Relaxed structures from a DFT study of the Ru vacancy on Si-terminated CsCl-type RuSi(111)

They can include metastable forms and reference structures, such as a clean host or a free molecule. Learned potentials proposed many of the starting structures, and made any amorphous part.

A slab (Ru44Si54), relaxed in r2SCAN with the first 45 atoms held:
98
Lattice="6.181 10.7058 0 -6.181 10.7058 0 0 0 23" pbc="T T F"
Si 0 0 6.5
Si -2.06 3.569 6.5
Si 2.06 3.569 6.5
Si -4.121 7.137 6.5
Si 0 7.137 6.5
Si 4.121 7.137 6.5
Si -2.06 10.706 6.5
Si 2.06 10.706 6.5
Si 0 14.274 6.5
Ru 0 4.758 7.341
Ru -2.06 8.327 7.341
Ru 2.06 8.327 7.341
Ru -4.121 11.895 7.341
Ru 0 11.895 7.341
Ru 4.121 11.895 7.341
Ru -2.06 15.464 7.341
Ru 2.06 15.464 7.341
Ru 0 19.032 7.341
Si 0 2.379 8.182
Si -2.06 5.948 8.182
Si 2.06 5.948 8.182
Si -4.121 9.516 8.182
Si 0 9.516 8.182
Si 4.121 9.516 8.182
Si -2.06 13.085 8.182
Si 2.06 13.085 8.182
Si 0 16.653 8.182
Ru 0 0 9.023
Ru -2.06 3.569 9.023
Ru 2.06 3.569 9.023
Ru -4.121 7.137 9.023
Ru 0 7.137 9.023
Ru 4.121 7.137 9.023
Ru -2.06 10.706 9.023
Ru 2.06 10.706 9.023
Ru 0 14.274 9.023
Si 0 4.758 9.864
Si -2.06 8.327 9.864
Si 2.06 8.327 9.864
Si -4.121 11.895 9.864
Si 0 11.895 9.864
Si 4.121 11.895 9.864
Si -2.06 15.464 9.864
Si 2.06 15.464 9.864
Si 0 19.032 9.864
Ru -0.004 2.377 10.706
Ru -2.072 5.954 10.721
Ru 2.06 5.952 10.706
Ru -4.121 9.503 10.721
Ru -0.01 9.511 10.735
Ru 4.13 9.511 10.736
Ru -2.057 13.083 10.706
Ru 2.06 13.096 10.735
Ru 0.012 16.66 10.721
Si 2.06 3.569 11.542
Si -2.045 3.583 11.572
Si -0.004 7.117 11.572
Si -6.161 10.712 11.572
Si -2.08 10.712 11.572
Si 2.06 10.706 11.567
Si -0.016 14.288 11.571
Si -2.056 17.822 11.572
Si -4.121 7.137 11.675
Ru 0 4.758 12.354
Ru -2.102 8.303 12.43
Ru 2.06 8.315 12.375
Ru -4.121 11.895 12.354
Ru -0.01 11.901 12.375
Ru 4.131 11.902 12.375
Ru -2.06 15.464 12.354
Ru 2.06 15.512 12.43
Ru 0.041 19.009 12.43
Si -2.076 5.957 13.25
Si -4.121 9.498 13.249
Si 0.016 16.663 13.25
Si 0.05 9.545 13.277
Si 4.071 9.545 13.277
Si 2.06 13.027 13.277
Si 0 2.379 13.447
Si 2.06 5.947 13.446
Si -2.061 13.085 13.447
Ru -2.035 3.588 14.036
Ru 2.06 3.568 13.98
Ru -0.004 7.105 14.036
Ru -6.151 10.718 14.036
Ru -2.09 10.718 14.036
Ru 2.06 10.706 14.02
Ru -0.026 14.294 14.036
Ru -2.056 17.811 14.036
Si 0.048 4.731 14.818
Si 2.06 8.294 14.821
Si -0.028 11.911 14.821
Si 4.149 11.912 14.821
Si -4.121 11.95 14.818
Si -2.108 15.436 14.819
Si -1.593 8.596 14.901
Si 2.06 14.923 14.901
Si -0.469 19.303 14.901

A slab (Ru44Si54), relaxed in r2SCAN with the first 45 atoms held:
98
Lattice="6.181 10.7058 0 -6.181 10.7058 0 0 0 23" pbc="T T F"
Si 0 0 6.5
Si -2.06 3.569 6.5
Si 2.06 3.569 6.5
Si -4.121 7.137 6.5
Si 0 7.137 6.5
Si 4.121 7.137 6.5
Si -2.06 10.706 6.5
Si 2.06 10.706 6.5
Si 0 14.274 6.5
Ru 0 4.758 7.341
Ru -2.06 8.327 7.341
Ru 2.06 8.327 7.341
Ru -4.121 11.895 7.341
Ru 0 11.895 7.341
Ru 4.121 11.895 7.341
Ru -2.06 15.464 7.341
Ru 2.06 15.464 7.341
Ru 0 19.032 7.341
Si 0 2.379 8.182
Si -2.06 5.948 8.182
Si 2.06 5.948 8.182
Si -4.121 9.516 8.182
Si 0 9.516 8.182
Si 4.121 9.516 8.182
Si -2.06 13.085 8.182
Si 2.06 13.085 8.182
Si 0 16.653 8.182
Ru 0 0 9.023
Ru -2.06 3.569 9.023
Ru 2.06 3.569 9.023
Ru -4.121 7.137 9.023
Ru 0 7.137 9.023
Ru 4.121 7.137 9.023
Ru -2.06 10.706 9.023
Ru 2.06 10.706 9.023
Ru 0 14.274 9.023
Si 0 4.758 9.864
Si -2.06 8.327 9.864
Si 2.06 8.327 9.864
Si -4.121 11.895 9.864
Si 0 11.895 9.864
Si 4.121 11.895 9.864
Si -2.06 15.464 9.864
Si 2.06 15.464 9.864
Si 0 19.032 9.864
Ru 0.002 2.378 10.695
Ru -2.066 5.935 10.725
Ru 2.058 5.948 10.715
Ru -4.115 9.513 10.722
Ru 0.008 9.527 10.725
Ru 4.123 9.514 10.695
Ru -2.053 13.078 10.709
Ru 2.027 13.104 10.735
Ru 0.009 16.65 10.709
Si 6.177 10.708 11.541
Si -2.032 3.563 11.577
Si 2.057 3.568 11.573
Si 0.034 7.117 11.597
Si 4.119 7.14 11.573
Si 2.079 10.683 11.576
Si -0.021 14.286 11.584
Si -2.081 10.708 11.657
Si 2.048 17.86 11.656
Ru 4.088 11.913 12.343
Ru 0.009 4.746 12.384
Ru -2.047 8.32 12.374
Ru 2.074 8.325 12.384
Ru -4.101 11.891 12.378
Ru -0.055 11.883 12.437
Ru -2.057 15.461 12.36
Ru 2.044 15.518 12.437
Ru 0.014 19.017 12.378
Si -4.047 9.473 13.249
Si -2.075 13.049 13.227
Si 2.112 13.055 13.214
Si 0.023 16.683 13.227
Si -2.078 5.964 13.256
Si -0.024 9.523 13.255
Si 2.053 5.951 13.442
Si 0.011 2.393 13.574
Si 4.113 9.499 13.57
Ru -2.042 3.59 14.046
Ru 2.05 10.678 14.046
Ru 6.129 10.734 13.953
Ru -4.08 14.241 14.029
Ru -2.012 17.824 14.028
Ru -0.046 7.163 14.053
Ru -0.064 14.312 14.076
Si 0.08 4.772 14.839
Si 2.088 8.25 14.838
Si -2.235 8.422 14.804
Si 4.134 11.886 14.781
Si -2.117 15.496 14.831
Si -4.221 11.828 14.889
Si 0.409 12.149 14.88
Si 2.045 14.983 14.881
Si 0.005 19.152 14.89
Ru -4.154 9.534 15.51
